Relaxed crystal structures

AlVO4 (I-4), relaxed in r2SCAN+U:
{"group": "I-4", "cell": {"a": 5.534, "c": 7.936}, "sites": [["Al", "2a", 0, 0, 0], ["V", "2c", 0, 0.5, 0.25], ["O", "8g", 0.0479, 0.2536, 0.1267]]}

BeV2O6 (I4/mmm), relaxed in r2SCAN+U:
{"group": "I4/mmm", "cell": {"a": 9.504, "c": 9.046}, "sites": [["Be", "4d", 0, 0.5, 0.25], ["V", "8i", 0.2598, 0, 0], ["O", "8h", 0.1501, 0.1501, 0], ["O", "16n", 0, 0.3592, 0.1494]]}

MgV2O6 (I4/mmm), relaxed in r2SCAN+U:
{"group": "I4/mmm", "cell": {"a": 9.995, "c": 9.929}, "sites": [["Mg", "4d", 0, 0.5, 0.25], ["V", "8i", 0.2472, 0, 0], ["O", "8h", 0.143, 0.143, 0], ["O", "16n", 0, 0.342, 0.136]]}

V2O5 (I41), no spin, relaxed in r2SCAN+U:
{"group": "I4_1", "cell": {"a": 10.693, "c": 5.754}, "sites": [["V", "8b", 0.8711, 0.093, 0.0596], ["O", "4a", 0, 0, -0.0263], ["O", "8b", 0.9155, 0.2503, 0.0973], ["O", "8b", 0.8179, 0.0429, 0.2972]]}

V2SiO7 (P42/m), relaxed in r2SCAN+U:
{"group": "P4_2/m", "cell": {"a": 7.628, "c": 9.494}, "sites": [["Si", "2e", 0, 0, 0.25], ["V", "4j", 0.2731, 0.954, 0], ["O", "2d", 0.5, 0, 0], ["O", "4j", 0.2424, 0.7505, 0], ["O", "8k", 0.1682, 1.0424, 0.1505]]}

BeV2O6 (I4122), no spin, relaxed in r2SCAN+U:
{"group": "I4_122", "cell": {"a": 9.88, "c": 11.102}, "sites": [["Be", "4a", 0, 0, 0], ["V", "8f", 0.1337, 0.25, 0.125], ["O", "8d", 0.2467, 0.2467, 0], ["O", "16g", 0.033, 0.1189, 0.1011]]}
